Relaxed surfaces of BaSc3GeRu2 (I4/mmm)

Miller indices refer to the conventional cell with roughly a = 4.6 Å, c = 28.3 Å. A slab's termination, or an adsorbate's site, needn't be the most stable one. Unless it was free, the lattice is the bulk crystal's, which may come from another functional.

A (001) slab (2 Ba, 2 Ge, 4 Ru and 6 Sc atoms), relaxed in r2SCAN:
14
Lattice="4.502 0 0 0 4.502 0 0 0 28.4086" pbc="T T F"
Ba 0 0 7.866
Ru 2.251 2.251 9.474
Sc 2.251 0 10.818
Sc 0 2.251 10.818
Ge 2.251 2.251 12.438
Ru 0 0 12.563
Sc 2.251 0 14.204
Sc 0 2.251 14.204
Ru 0 0 15.845
Ge 2.251 2.251 15.971
Sc 2.251 0 17.591
Sc 0 2.251 17.591
Ru 2.251 2.251 18.934
Ba 0 0 20.542

A (001) slab with Ba2 beyond the crystal's formula (6 Ba, 4 Ge, 8 Ru and 12 Sc atoms), relaxed in r2SCAN:
30
Lattice="4.502 0 0 0 9.004 0 0 0 34.6789" pbc="T T F"
Ba 0 0 8.168
Ba 2.251 2.312 11.055
Ba 2.251 6.692 11.055
Ru 0 0 12.486
Ru 0 4.502 12.646
Sc 2.251 0 13.915
Sc 0 2.238 13.947
Sc 0 6.766 13.947
Sc 2.251 4.502 13.988
Ge 0 0 15.567
Ge 0 4.502 15.577
Ru 2.251 2.246 15.691
Ru 2.251 6.758 15.691
Sc 2.251 0 17.339
Sc 0 2.244 17.339
Sc 2.251 4.502 17.339
Sc 0 6.76 17.339
Ru 2.251 2.246 18.988
Ru 2.251 6.758 18.988
Ge 0 0 19.111
Ge 0 4.502 19.102
Sc 0 2.238 20.732
Sc 2.251 4.502 20.691
Sc 0 6.766 20.732
Sc 2.251 0 20.764
Ru 0 4.502 22.033
Ru 0 0 22.193
Ba 2.251 2.312 23.624
Ba 2.251 6.692 23.624
Ba 0 0 26.511

A (001) slab with Ba2 beyond the crystal's formula (4 Ba, 2 Ge, 4 Ru and 6 Sc atoms), relaxed in r2SCAN:
16
Lattice="4.502 0 0 0 4.502 0 0 0 34.6789" pbc="T T F"
Ba 0 0 7.934
Ba 2.251 2.251 11.073
Ru 0 0 12.57
Sc 2.251 0 13.956
Sc 0 2.251 13.956
Ge 0 0 15.572
Ru 2.251 2.251 15.69
Sc 2.251 0 17.339
Sc 0 2.251 17.339
Ru 2.251 2.251 18.989
Ge 0 0 19.107
Sc 2.251 0 20.723
Sc 0 2.251 20.723
Ru 0 0 22.109
Ba 2.251 2.251 23.605
Ba 0 0 26.745
